Relaxed point defects in GaScO3 (C2/m)

Each is one defect in a periodic cell, named by the atoms that it adds and removes. Nearby atoms may have rearranged, and its site needn't be the most stable one. Unless it was free, the lattice is the bulk crystal's, which may come from another functional.

One O vacancy (Ga18O53Sc18, charge +2), loosely relaxed in r2SCAN:
89
Lattice="0 9.5 0 7.6822 4.75 -5.7966 -11.5198 0 -5.8343" pbc="T T T"
Ga -3.431 4.745 -10.832
O -3.956 9.497 -10.153
O -4.039 6.301 -10.119
O -4.042 12.692 -10.117
Ga -3.035 7.877 -9.939
Ga -3.034 11.117 -9.939
O -6.459 4.75 -9.253
O 0.012 9.499 -9.255
O -0.033 6.32 -9.247
O -6.373 7.94 -9.249
O -6.375 11.059 -9.25
O -0.032 12.679 -9.248
O -2.576 7.855 -8.152
O -2.574 11.147 -8.153
Ga -5.938 4.752 -7.503
Ga 0.502 6.333 -7.491
Ga -5.861 7.927 -7.494
Ga 0.538 9.5 -7.499
Ga -5.862 11.075 -7.495
Ga 0.502 12.666 -7.492
O -4.926 3.196 -7.266
O -4.927 6.307 -7.265
O 1.457 4.749 -7.237
O 1.467 7.905 -7.232
O -4.901 9.501 -7.219
O 1.467 11.095 -7.233
Sc -9.187 1.596 -7.017
Sc -9.184 7.906 -7.019
Sc -2.834 9.502 -6.982
Sc -9.297 4.75 -6.911
Sc 3.508 4.75 -6.885
Sc 3.549 7.92 -6.919
Sc 3.549 11.08 -6.92
Sc -2.956 3.033 -6.734
Sc -2.955 6.464 -6.737
O -7.208 1.589 -6.215
O -0.881 3.193 -6.226
O -7.246 4.75 -6.193
O -0.882 6.309 -6.225
O -7.208 7.912 -6.215
O 5.586 7.899 -6.17
O -0.821 9.5 -6.221
O 5.585 11.102 -6.169
O 5.647 4.75 -6.121
O -9.385 9.5 -5.552
O -9.405 3.132 -5.452
O -3.028 4.75 -5.478
O -9.405 6.368 -5.453
O 3.395 6.336 -5.42
O -3.012 7.947 -5.407
O 3.438 9.5 -5.446
O -3.012 11.052 -5.404
O 3.393 12.664 -5.42
Sc -7.369 3.159 -4.71
Sc -0.953 4.751 -4.672
Sc -7.369 6.34 -4.711
Sc -0.9 7.918 -4.73
Sc -7.387 9.5 -4.711
Sc 5.499 9.5 -4.701
Sc -0.901 11.084 -4.731
Sc 5.377 6.355 -4.638
Sc 5.373 12.645 -4.638
O -5.28 3.148 -4.413
O 1.094 4.75 -4.425
O -5.28 6.351 -4.413
O 1.126 7.928 -4.377
O -5.32 9.5 -4.372
O 1.126 11.074 -4.38
Ga 2.109 9.501 -4.165
Ga -4.363 1.56 -4.089
Ga 2.046 3.178 -4.144
Ga -4.374 4.75 -4.139
Ga 2.047 6.323 -4.144
Ga -4.362 7.94 -4.091
O -1.291 9.5 -3.507
O -1.205 3.137 -3.435
O -1.204 6.365 -3.434
O -3.806 1.565 -2.353
O 2.529 3.198 -2.381
O -3.83 4.75 -2.395
O 2.529 6.303 -2.381
O -3.805 7.936 -2.354
O 2.61 9.502 -2.41
Ga -0.852 9.502 -1.768
Ga -0.747 3.142 -1.65
Ga -0.747 6.362 -1.648
O 0.165 4.751 -1.397
O 0.183 1.51 -1.318
O 0.184 7.995 -1.31

One Sc vacancy (Ga18O54Sc17, charge -3), relaxed in r2SCAN:
89
Lattice="0 9.5 0 7.6822 4.75 -5.7966 -11.5198 0 -5.8343" pbc="T T T"
O -3.992 6.326 -10.166
O -3.996 9.499 -10.205
O -3.991 12.671 -10.165
Ga -2.961 4.749 -9.946
Ga -3.035 7.912 -9.93
Ga -3.035 11.085 -9.93
O -6.368 4.749 -9.265
O -6.334 7.912 -9.289
O 0.06 9.5 -9.298
O -6.333 11.085 -9.288
O -0.248 6.521 -9.156
O -0.246 12.478 -9.156
O -2.575 4.749 -8.158
O -2.643 7.951 -8.142
O -2.641 11.048 -8.143
Ga 0.48 6.327 -7.554
Ga 0.481 12.673 -7.554
Ga -5.897 4.748 -7.472
Ga -5.892 7.903 -7.489
Ga 0.505 9.5 -7.542
Ga -5.893 11.092 -7.487
O -4.907 3.177 -7.255
O 1.457 4.75 -7.253
O -4.906 6.319 -7.255
O -4.959 9.498 -7.256
O 1.47 7.916 -7.204
O 1.47 11.085 -7.204
Sc -9.209 1.552 -6.89
Sc -2.858 3.163 -6.927
Sc -9.234 4.75 -6.926
Sc 3.518 4.749 -6.923
Sc -2.857 6.334 -6.927
Sc -9.208 7.948 -6.891
Sc 3.518 7.916 -6.906
Sc -2.923 9.499 -6.867
Sc 3.519 11.083 -6.906
O -7.269 1.776 -6.349
O -7.267 7.724 -6.35
O -0.814 3.174 -6.175
O -7.243 4.748 -6.225
O 5.584 4.749 -6.191
O -0.815 6.324 -6.175
O 5.581 7.915 -6.191
O -0.826 9.5 -6.213
O 5.581 11.084 -6.191
O -9.592 9.5 -5.607
O -9.437 3.179 -5.453
O -9.436 6.32 -5.454
O -3.002 4.749 -5.416
O 3.413 6.327 -5.411
O -2.971 7.891 -5.407
O 3.421 9.499 -5.412
O -2.971 11.107 -5.407
O 3.413 12.671 -5.411
Sc -7.373 3.046 -4.704
Sc -0.958 4.749 -4.719
Sc 5.485 6.327 -4.688
Sc -7.372 6.453 -4.705
Sc -0.944 7.912 -4.717
Sc 5.477 9.499 -4.693
Sc -0.944 11.087 -4.718
Sc 5.485 12.671 -4.687
O -5.273 3.149 -4.369
O 1.107 4.749 -4.43
O -5.273 6.348 -4.37
O 1.119 7.922 -4.403
O -5.214 9.498 -4.375
O 1.12 11.076 -4.404
Ga -4.351 1.551 -4.126
Ga 2.054 3.169 -4.136
Ga -4.366 4.749 -4.138
Ga 2.054 6.33 -4.136
Ga -4.349 7.946 -4.125
Ga 2.073 9.499 -4.13
O -1.254 3.168 -3.451
O -1.254 6.329 -3.451
O -1.242 9.499 -3.454
O 2.496 3.182 -2.381
O -3.842 4.75 -2.368
O 2.496 6.318 -2.381
O 2.597 9.5 -2.396
O -3.81 1.597 -2.347
O -3.809 7.903 -2.346
Ga -0.753 3.166 -1.684
Ga -0.753 6.334 -1.684
Ga -0.737 9.499 -1.676
O 0.176 1.592 -1.451
O 0.177 7.907 -1.451
O 0.172 4.75 -1.425

One Sc vacancy (Ga18O54Sc17, charge -2, atomic moments summing to 0.8 μB), loosely relaxed in r2SCAN:
89
Lattice="0 9.5 0 7.6822 4.75 -5.7966 -11.5198 0 -5.8343" pbc="T T T"
O -3.998 6.332 -10.167
O -3.999 9.499 -10.196
O -3.998 12.667 -10.166
Ga -2.983 4.75 -9.951
Ga -3.04 7.913 -9.936
Ga -3.041 11.085 -9.937
O -6.377 4.749 -9.267
O -6.336 7.918 -9.281
O 0.045 9.501 -9.292
O -6.336 11.081 -9.281
O -0.235 6.506 -9.15
O -0.228 12.494 -9.15
O -2.571 4.748 -8.163
O -2.605 7.94 -8.154
O -2.597 11.062 -8.156
Ga -5.889 4.75 -7.487
Ga 0.492 6.329 -7.515
Ga -5.886 7.912 -7.489
Ga 0.506 9.499 -7.534
Ga -5.891 11.091 -7.488
Ga 0.496 12.672 -7.508
O -4.91 3.176 -7.255
O 1.461 4.75 -7.28
O -4.909 6.323 -7.254
O 1.466 7.914 -7.216
O -4.945 9.503 -7.224
O 1.466 11.085 -7.217
Sc -9.22 1.549 -6.89
Sc -2.867 3.168 -6.924
Sc -9.25 4.749 -6.935
Sc 3.533 4.749 -6.913
Sc -2.864 6.332 -6.927
Sc 3.523 7.914 -6.907
Sc -9.218 7.951 -6.891
Sc -2.892 9.498 -6.885
Sc 3.525 11.083 -6.907
O -7.262 1.771 -6.333
O -7.258 7.731 -6.331
O -0.821 3.172 -6.175
O -7.235 4.747 -6.225
O 5.582 4.749 -6.187
O -0.82 6.325 -6.175
O 5.576 7.915 -6.191
O -0.823 9.5 -6.21
O 5.576 11.085 -6.191
O -9.582 9.5 -5.592
O -9.425 3.181 -5.447
O -3.003 4.749 -5.418
O -9.423 6.319 -5.446
O 3.409 6.33 -5.414
O -2.978 7.902 -5.414
O 3.415 9.5 -5.418
O -2.981 11.095 -5.413
O 3.409 12.669 -5.415
Sc -7.36 3.076 -4.751
Sc -7.354 6.413 -4.761
Sc -0.961 4.75 -4.704
Sc 5.478 6.331 -4.684
Sc -0.945 7.915 -4.706
Sc 5.469 9.5 -4.692
Sc -0.946 11.082 -4.704
Sc 5.478 12.668 -4.684
O -5.283 3.15 -4.376
O 1.108 4.75 -4.434
O -5.281 6.343 -4.377
O 1.117 7.921 -4.405
O -5.247 9.492 -4.393
O 1.117 11.077 -4.405
Ga -4.351 1.556 -4.134
Ga 2.056 3.168 -4.132
Ga -4.361 4.746 -4.138
Ga 2.056 6.331 -4.131
Ga -4.345 7.934 -4.134
Ga 2.072 9.499 -4.127
O -1.26 3.167 -3.447
O -1.26 6.332 -3.447
O -1.248 9.498 -3.446
O -3.83 1.588 -2.359
O 2.503 3.179 -2.377
O -3.851 4.749 -2.369
O 2.505 6.321 -2.376
O -3.828 7.91 -2.358
O 2.594 9.5 -2.39
Ga -0.756 3.164 -1.681
Ga -0.756 6.335 -1.681
Ga -0.738 9.499 -1.67
O 0.177 1.592 -1.445
O 0.17 4.75 -1.423
O 0.178 7.906 -1.445

One Ga vacancy (Ga17O54Sc18, charge -3), relaxed in r2SCAN:
89
Lattice="0 9.5 0 7.6822 4.75 -5.7966 -11.5198 0 -5.8343" pbc="T T T"
O -4.127 6.516 -10.262
O -4.127 12.484 -10.258
O -4.002 9.5 -10.185
Ga -3.052 7.893 -9.941
Ga -3.051 11.107 -9.942
O -6.467 4.75 -9.273
O 0.061 6.366 -9.257
O -6.477 7.944 -9.271
O 0.059 9.5 -9.27
O -6.477 11.057 -9.271
O 0.062 12.633 -9.256
O -2.504 7.95 -8.175
O -2.503 11.049 -8.176
O -2.379 4.75 -8.025
Ga -5.864 4.749 -7.556
Ga 0.494 6.336 -7.487
Ga -5.904 7.913 -7.534
Ga 0.492 9.5 -7.495
Ga -5.905 11.086 -7.533
Ga 0.495 12.663 -7.487
O -4.938 3.16 -7.269
O -4.938 6.339 -7.269
O -4.945 9.5 -7.274
O 1.437 4.75 -7.226
O 1.445 7.923 -7.231
O 1.446 11.077 -7.231
Sc -2.841 3.214 -7.011
Sc -2.843 6.285 -7.01
Sc -9.303 1.541 -6.861
Sc -9.255 4.75 -6.938
Sc 3.514 4.75 -6.888
Sc 3.512 7.912 -6.898
Sc -9.302 7.959 -6.862
Sc -2.879 9.5 -6.924
Sc 3.513 11.088 -6.897
O -7.205 1.61 -6.213
O -0.8 3.142 -6.161
O -7.197 4.75 -6.235
O 5.537 4.751 -6.213
O -0.801 6.359 -6.161
O -7.204 7.89 -6.214
O 5.528 7.943 -6.22
O -0.824 9.5 -6.182
O 5.53 11.058 -6.22
O -9.291 9.5 -5.576
O -9.368 3.195 -5.433
O -2.986 4.749 -5.399
O -9.367 6.306 -5.433
O 3.36 6.339 -5.439
O -2.996 7.933 -5.407
O 3.376 9.5 -5.426
O -2.996 11.067 -5.408
O 3.361 12.661 -5.439
Sc -7.342 3.167 -4.745
Sc -0.96 4.751 -4.715
Sc -7.341 6.333 -4.745
Sc 5.527 6.331 -4.679
Sc -0.978 7.915 -4.686
Sc -7.49 9.5 -4.715
Sc 5.472 9.501 -4.681
Sc -0.979 11.085 -4.686
Sc 5.528 12.67 -4.679
O -5.278 3.173 -4.404
O 1.11 4.751 -4.367
O -5.277 6.328 -4.403
O 1.099 7.915 -4.391
O -5.326 9.5 -4.416
O 1.099 11.086 -4.391
Ga -4.365 1.568 -4.156
Ga -4.364 7.932 -4.155
Ga 2.069 3.161 -4.109
Ga -4.326 4.75 -4.139
Ga 2.069 6.34 -4.109
Ga 2.052 9.501 -4.124
O -1.272 3.18 -3.435
O -1.271 6.32 -3.434
O -1.264 9.5 -3.423
O -3.887 1.58 -2.378
O -3.878 4.75 -2.365
O -3.886 7.921 -2.377
O 2.517 9.501 -2.372
O 2.534 3.162 -2.346
O 2.533 6.339 -2.346
Ga -0.778 3.173 -1.662
Ga -0.777 6.329 -1.662
Ga -0.762 9.501 -1.642
O 0.166 1.595 -1.464
O 0.166 7.908 -1.462
O 0.178 4.751 -1.411

One Ga vacancy (Ga17O54Sc18, charge -2, atomic moments summing to 0.8 μB), relaxed in r2SCAN:
89
Lattice="0 9.5 0 7.6822 4.75 -5.7966 -11.5198 0 -5.8343" pbc="T T T"
O -4.093 6.48 -10.284
O -4.098 12.503 -10.274
O -4.005 9.496 -10.196
Ga -3.031 7.91 -9.946
Ga -3.03 11.082 -9.946
O -6.427 4.748 -9.281
O 0.056 6.367 -9.253
O -6.449 7.929 -9.275
O 0.049 9.5 -9.267
O -6.445 11.071 -9.274
O 0.057 12.632 -9.253
O -2.524 7.944 -8.181
O -2.522 11.054 -8.181
O -2.409 4.752 -8.051
Ga -5.864 4.749 -7.541
Ga 0.495 6.338 -7.485
Ga -5.902 7.916 -7.524
Ga 0.491 9.501 -7.493
Ga -5.901 11.085 -7.522
Ga 0.497 12.662 -7.484
O -4.93 3.16 -7.296
O -4.931 6.34 -7.3
O -4.945 9.5 -7.278
O 1.437 4.751 -7.223
O 1.446 7.924 -7.226
O 1.448 11.076 -7.226
Sc -2.843 3.21 -7.001
Sc -2.845 6.29 -6.997
Sc -9.283 1.54 -6.868
Sc 3.504 4.75 -6.907
Sc -9.254 4.751 -6.949
Sc 3.507 7.916 -6.907
Sc -9.284 7.962 -6.869
Sc -2.884 9.5 -6.916
Sc 3.509 11.085 -6.906
O -7.203 1.613 -6.211
O -0.807 3.145 -6.166
O -7.198 4.75 -6.236
O 5.533 4.75 -6.198
O -0.808 6.356 -6.166
O -7.204 7.887 -6.212
O 5.534 7.934 -6.206
O -0.831 9.501 -6.185
O 5.535 11.066 -6.208
O -9.29 9.5 -5.577
O -9.369 3.193 -5.44
O -2.986 4.749 -5.405
O -9.369 6.307 -5.44
O 3.365 6.338 -5.433
O -2.998 7.934 -5.41
O 3.381 9.5 -5.426
O -2.998 11.067 -5.411
O 3.369 12.663 -5.432
Sc -7.339 3.168 -4.736
Sc -0.961 4.751 -4.714
Sc -7.338 6.333 -4.736
Sc 5.459 6.332 -4.692
Sc -0.98 7.918 -4.689
Sc -7.488 9.5 -4.706
Sc 5.462 9.5 -4.685
Sc -0.98 11.083 -4.689
Sc 5.467 12.667 -4.693
O -5.277 3.174 -4.413
O 1.107 4.751 -4.374
O -5.275 6.326 -4.413
O 1.093 7.916 -4.385
O -5.326 9.5 -4.417
O 1.093 11.088 -4.385
Ga -4.368 1.568 -4.157
Ga -4.367 7.932 -4.156
Ga 2.059 3.162 -4.112
Ga -4.325 4.75 -4.141
Ga 2.056 6.341 -4.112
Ga 2.046 9.502 -4.133
O -1.266 3.175 -3.433
O -1.265 6.326 -3.433
O -1.241 9.5 -3.407
O -3.885 1.582 -2.379
O 2.541 3.162 -2.354
O -3.868 4.75 -2.368
O 2.539 6.34 -2.353
O -3.884 7.919 -2.379
O 2.515 9.503 -2.381
Ga -0.782 3.18 -1.664
Ga -0.78 6.324 -1.664
Ga -0.761 9.502 -1.627
O 0.155 1.603 -1.382
O 0.178 4.752 -1.409
O 0.154 7.902 -1.384

One interstitial O atom (Ga18O55Sc18, charge -2), loosely relaxed in r2SCAN:
91
Lattice="0 9.5 0 7.6822 4.75 -5.7966 -11.5198 0 -5.8343" pbc="T T T"
O -3.948 6.319 -10.233
O -3.949 9.521 -10.217
O -3.983 12.666 -10.229
Ga -3.008 4.74 -9.979
Ga -2.996 11.097 -9.982
Ga -2.966 7.921 -9.747
O 0.093 12.662 -9.358
O -6.378 4.748 -9.285
O 0.209 6.162 -9.31
O -6.329 7.915 -9.282
O 0.292 9.687 -9.333
O -6.382 11.085 -9.283
O -1.494 8.003 -8.497
O -2.55 4.755 -8.199
O -2.525 11.092 -8.208
O -3.784 7.884 -8.022
Ga 0.511 12.661 -7.573
Ga -5.979 4.681 -7.486
Ga 0.464 6.327 -7.525
Ga -5.639 7.918 -7.54
Ga 0.457 9.49 -7.54
Ga -5.967 11.137 -7.484
O -4.94 3.164 -7.291
O 1.456 4.74 -7.206
O 1.434 7.91 -7.25
O 1.452 11.084 -7.199
O -5.068 6.154 -6.968
Sc -2.904 6.355 -6.979
Sc -9.209 7.918 -6.979
Sc -2.855 9.441 -7.038
O -5.023 9.671 -7.012
Sc -9.299 1.598 -6.915
Sc -2.895 3.158 -6.938
Sc -9.306 4.735 -6.914
Sc 3.517 4.76 -6.921
Sc 3.509 7.916 -6.918
Sc 3.51 11.076 -6.922
O -0.828 3.169 -6.25
O -7.158 7.932 -6.344
O -7.313 1.661 -6.208
O -7.325 4.66 -6.211
O 5.586 4.748 -6.198
O -0.831 6.304 -6.2
O 5.57 7.917 -6.202
O -0.815 9.528 -6.195
O 5.582 11.085 -6.198
O -9.494 3.164 -5.48
O -9.349 6.362 -5.478
O -9.359 9.471 -5.475
O -2.991 11.088 -5.451
O -3.004 4.74 -5.44
O 3.424 6.329 -5.422
O -2.92 7.922 -5.445
O 3.422 9.505 -5.423
O 3.408 12.668 -5.417
Sc -7.184 6.362 -4.886
Sc -7.216 9.482 -4.858
Sc -0.916 7.917 -4.752
Sc -0.969 4.747 -4.745
Sc 5.509 6.34 -4.694
Sc 5.506 9.494 -4.692
Sc -0.969 11.084 -4.748
Sc 5.461 12.665 -4.705
Sc -7.585 3.175 -4.503
O -5.338 3.164 -4.405
O 1.105 4.752 -4.397
O 1.147 7.915 -4.405
O 1.106 11.085 -4.395
O -5.185 6.389 -4.299
O -5.203 9.467 -4.309
Ga -4.352 1.607 -4.168
Ga -4.37 4.732 -4.156
Ga 2.053 3.168 -4.143
Ga 2.08 6.319 -4.142
Ga -4.205 7.932 -4.111
Ga 2.076 9.515 -4.145
O -1.262 3.166 -3.475
O -1.255 6.342 -3.479
O -1.255 9.49 -3.479
O -3.839 1.599 -2.381
O 2.525 3.168 -2.376
O -3.842 4.735 -2.376
O 2.547 6.309 -2.378
O 2.543 9.524 -2.38
O -3.748 7.921 -2.332
Ga -0.784 3.164 -1.703
Ga -0.778 6.346 -1.709
Ga -0.774 9.486 -1.71
O 0.153 1.576 -1.458
O 0.148 4.755 -1.454
O 0.198 7.914 -1.454

One interstitial O atom (Ga18O55Sc18, charge -1, atomic moments summing to 0.9 μB), loosely relaxed in r2SCAN:
91
Lattice="0 9.5 0 7.6822 4.75 -5.7966 -11.5198 0 -5.8343" pbc="T T T"
O -3.952 6.32 -10.295
O -3.973 9.536 -10.235
O -3.984 12.674 -10.231
Ga -3.021 4.75 -9.967
Ga -3.007 11.106 -9.979
Ga -3.029 7.94 -9.87
O -6.362 4.751 -9.292
O 0.071 6.261 -9.29
O -6.295 7.907 -9.268
O 0.218 9.578 -9.311
O -6.381 11.085 -9.289
O 0.058 12.652 -9.319
O -1.683 8.33 -8.482
O -2.58 4.774 -8.182
O -2.55 11.119 -8.205
O -3.657 7.775 -8.054
Ga -5.961 4.686 -7.506
Ga 0.493 6.317 -7.514
Ga -5.659 7.903 -7.522
Ga 0.506 9.502 -7.508
Ga -5.937 11.107 -7.504
Ga 0.512 12.658 -7.541
O -4.947 3.156 -7.276
O 1.463 4.74 -7.231
O 1.445 7.903 -7.244
O 1.469 11.09 -7.211
O -4.979 9.618 -7.097
O -5.075 6.178 -6.967
Sc -9.207 7.916 -6.971
Sc -2.849 9.456 -7.032
Sc -9.295 1.587 -6.932
Sc -2.893 3.15 -6.932
Sc -9.3 4.736 -6.931
Sc 3.532 4.756 -6.919
Sc -2.947 6.291 -6.867
Sc 3.52 7.91 -6.912
Sc 3.53 11.08 -6.917
O -7.158 7.935 -6.292
O -7.275 1.622 -6.217
O -0.826 3.174 -6.235
O -7.299 4.677 -6.223
O 5.588 4.746 -6.205
O -0.85 6.322 -6.226
O 5.575 7.917 -6.202
O -0.797 9.526 -6.189
O 5.587 11.083 -6.201
O -9.442 3.155 -5.473
O -9.349 6.347 -5.467
O -9.365 9.475 -5.464
O -2.981 11.078 -5.453
O -3.004 4.728 -5.411
O 3.428 6.331 -5.422
O -2.947 7.926 -5.424
O 3.421 9.498 -5.421
O 3.417 12.669 -5.422
Sc -7.239 6.353 -4.835
Sc -7.285 9.482 -4.791
Sc -7.424 3.159 -4.681
Sc -0.944 4.748 -4.73
Sc 5.502 6.337 -4.708
Sc -0.926 7.923 -4.738
Sc 5.482 9.495 -4.694
Sc -0.957 11.081 -4.736
Sc 5.469 12.664 -4.713
O -5.303 3.15 -4.421
O 1.122 4.75 -4.401
O 1.141 7.912 -4.4
O 1.117 11.087 -4.397
O -5.228 6.365 -4.298
O -5.249 9.483 -4.337
Ga -4.326 1.584 -4.168
Ga 2.071 3.165 -4.141
Ga -4.365 4.732 -4.132
Ga 2.086 6.324 -4.139
Ga -4.26 7.932 -4.113
Ga 2.072 9.509 -4.143
O -1.262 3.171 -3.475
O -1.244 6.338 -3.475
O -1.252 9.493 -3.47
O -3.841 1.592 -2.385
O 2.549 3.164 -2.374
O -3.845 4.734 -2.367
O 2.564 6.312 -2.375
O 2.559 9.514 -2.379
O -3.777 7.922 -2.344
Ga -0.78 3.162 -1.706
Ga -0.764 6.342 -1.705
Ga -0.76 9.485 -1.704
O 0.17 1.579 -1.475
O 0.164 4.748 -1.454
O 0.209 7.912 -1.447

One interstitial Sc atom (Ga18O54Sc19, charge +3), loosely relaxed in r2SCAN:
91
Lattice="0 9.5 0 7.6822 4.75 -5.7966 -11.5198 0 -5.8343" pbc="T T T"
O -4.09 6.334 -10.241
O -4.028 9.525 -10.198
O -4.028 12.643 -10.199
Ga -3.152 4.766 -9.957
Ga -3.152 7.903 -9.957
Ga -3.043 11.084 -9.945
O -6.534 11.084 -9.435
O -6.348 4.697 -9.26
O -6.349 7.968 -9.26
O -0.121 6.333 -9.244
O -0.125 9.57 -9.239
O -0.124 12.597 -9.239
O -2.671 4.781 -8.182
O -2.671 7.887 -8.182
O -2.59 11.084 -8.163
Ga -6.115 11.08 -7.726
Ga 0.503 9.463 -7.553
Ga 0.502 12.703 -7.552
Ga -5.936 4.711 -7.471
Ga 0.434 6.334 -7.503
Ga -5.937 7.952 -7.471
O 1.399 4.773 -7.226
O -5.025 6.332 -7.188
O 1.4 7.894 -7.225
O -5.018 3.038 -7.144
O -5.018 9.625 -7.144
Sc -2.861 3.202 -6.99
Sc -2.861 9.465 -6.99
O 1.282 11.083 -6.982
Sc -9.307 1.583 -6.913
Sc 3.443 4.75 -6.882
Sc -9.311 4.766 -6.936
Sc -2.975 6.334 -6.881
Sc -9.311 7.902 -6.935
Sc 3.444 7.918 -6.881
Sc 3.497 11.084 -6.899
O 5.538 11.083 -6.25
O -0.849 3.221 -6.241
O -7.289 4.735 -6.198
O 5.539 4.785 -6.233
O -0.887 6.334 -6.166
O -7.289 7.931 -6.197
O 5.54 7.882 -6.231
O -0.848 9.446 -6.242
O -7.151 1.583 -6.123
O -9.495 3.162 -5.453
O -9.433 6.333 -5.466
O -9.495 9.506 -5.453
O -3.056 4.704 -5.41
O 3.33 6.334 -5.392
O -3.057 7.963 -5.41
O 3.405 9.47 -5.439
O -3.031 11.084 -5.398
O 3.404 12.699 -5.439
Sc -5.083 1.585 -5.272
Sc -0.374 11.083 -5.125
Sc -7.376 6.333 -4.776
Sc 5.47 9.478 -4.792
Sc 5.47 12.689 -4.793
Sc -1.002 4.756 -4.719
Sc -1.002 7.912 -4.719
Sc -7.558 3.234 -4.636
Sc 5.366 6.333 -4.649
Sc -7.558 9.434 -4.636
O -5.488 3.276 -4.357
O -5.488 9.393 -4.357
O 1.067 4.695 -4.338
O -5.359 6.333 -4.32
O 1.068 7.975 -4.338
O 1.325 11.086 -4.211
Ga -4.416 4.751 -4.122
Ga 1.969 6.335 -4.12
Ga -4.417 7.917 -4.123
Ga 2.207 3.23 -4.041
Ga 2.206 9.442 -4.042
Ga -2.626 1.583 -3.575
O -1.336 2.963 -3.506
O -1.311 6.334 -3.484
O -1.336 9.704 -3.506
O -3.888 1.584 -2.363
O -3.924 4.742 -2.354
O 2.509 6.334 -2.37
O -3.924 7.926 -2.355
O 2.682 3.171 -2.287
O 2.68 9.497 -2.288
Ga -0.767 3.149 -1.676
Ga -0.804 6.334 -1.723
Ga -0.767 9.519 -1.677
O 0.192 1.584 -1.459
O 0.133 4.737 -1.497
O 0.133 7.931 -1.496

One interstitial Ga atom (Ga19O54Sc18, charge +3), loosely relaxed in r2SCAN:
91
Lattice="0 9.5 0 7.6822 4.75 -5.7966 -11.5198 0 -5.8343" pbc="T T T"
O -3.823 9.504 -10.414
O -4.097 6.194 -10.071
O -4.097 12.818 -10.072
Ga -3.182 7.775 -9.835
Ga -3.183 11.235 -9.837
Ga -1.424 4.756 -9.515
O -6.279 7.927 -9.359
O -6.276 11.081 -9.359
O -6.367 4.753 -9.326
O -0.123 6.159 -9.317
O -0.029 9.504 -9.283
O -0.122 12.852 -9.319
Ga -4.472 4.757 -8.735
O -2.583 4.755 -8.135
O -2.684 7.928 -8.096
O -2.685 11.081 -8.098
Ga -7.516 4.753 -7.941
Ga -5.772 7.768 -7.625
Ga -5.772 11.238 -7.624
Ga 0.488 6.309 -7.523
Ga 0.457 9.505 -7.52
Ga 0.488 12.7 -7.524
O -4.859 3.321 -7.39
O -4.859 6.187 -7.388
O 1.393 7.904 -7.295
O 1.393 11.105 -7.297
O 1.452 4.755 -7.249
O -5.142 9.503 -7.039
Sc -9.256 1.594 -6.94
Sc 3.505 4.753 -6.899
Sc -9.255 7.913 -6.941
Sc 3.45 7.936 -6.89
Sc -2.926 9.505 -6.853
Sc 3.45 11.074 -6.889
Sc -2.923 3.127 -6.741
Sc -2.922 6.381 -6.741
O -7.151 1.761 -6.338
Sc -9.792 4.753 -6.341
O 5.582 4.754 -6.258
O -7.15 7.747 -6.338
O 5.548 7.939 -6.251
O 5.548 11.07 -6.252
O -0.841 3.181 -6.231
O -0.842 6.327 -6.229
O -0.856 9.504 -6.217
O -7.536 4.755 -6.122
O -9.094 9.504 -5.538
O -3.02 4.755 -5.365
O 3.403 6.327 -5.391
O -2.986 7.938 -5.371
O 3.416 9.504 -5.403
O -2.987 11.071 -5.371
O 3.402 12.681 -5.39
O -9.486 3.002 -5.323
O -9.486 6.506 -5.325
Sc -6.838 9.505 -5.335
Sc 5.485 6.382 -4.882
Sc 5.485 12.626 -4.883
Sc 5.488 9.505 -4.768
Sc -7.382 3.164 -4.718
Sc -0.943 4.753 -4.721
Sc -7.383 6.344 -4.718
Sc -0.887 7.935 -4.729
Sc -0.888 11.074 -4.731
O -5.321 3.13 -4.403
O 1.109 4.753 -4.369
O -5.322 6.38 -4.403
O 1.169 7.901 -4.318
O -5.179 9.505 -4.255
O 1.169 11.105 -4.32
Ga 2.075 3.199 -4.094
Ga -4.416 4.755 -4.132
Ga 2.075 6.306 -4.094
Ga 2.105 9.503 -4.098
Ga -4.268 1.623 -4.044
Ga -4.268 7.887 -4.044
O -1.314 3.143 -3.525
O -1.314 6.364 -3.526
O -1.177 9.504 -3.463
O -3.944 4.755 -2.362
O -3.809 1.615 -2.298
O 2.686 3.356 -2.298
O 2.688 6.152 -2.299
O -3.808 7.894 -2.299
O 2.594 9.504 -2.336
Ga -0.852 3.136 -1.78
Ga -0.851 6.373 -1.78
Ga -0.705 9.504 -1.692
O 0.06 4.755 -1.572
O 0.202 1.63 -1.422
O 0.203 7.879 -1.421
